Relaxed crystal structures

LaSbS3 (P21/c), relaxed in r2SCAN+D4:
{"group": "P2_1/c", "cell": {"a": 7.535, "b": 7.347, "c": 10.212, "beta": 91.98}, "sites": [["La", "4e", 0.0418, 0.2346, 0.1423], ["Sb", "4e", 0.3758, 0.692, 0.6024], ["S", "4e", 0.105, 0.6206, 0.1113], ["S", "4e", 0.2319, 0.0237, 0.9415], ["S", "4e", 0.2878, 0.5163, 0.7905]]}

Sb2S (P21/m), relaxed in r2SCAN+D4:
{"group": "P2_1/m", "cell": {"a": 5.928, "b": 4.178, "c": 8.695, "beta": 115.93}, "sites": [["Sb", "2e", 0.9064, 0.25, 0.0711], ["Sb", "2e", 0.1831, 0.25, 0.5745], ["S", "2e", 0.2997, 0.25, 0.3354]]}
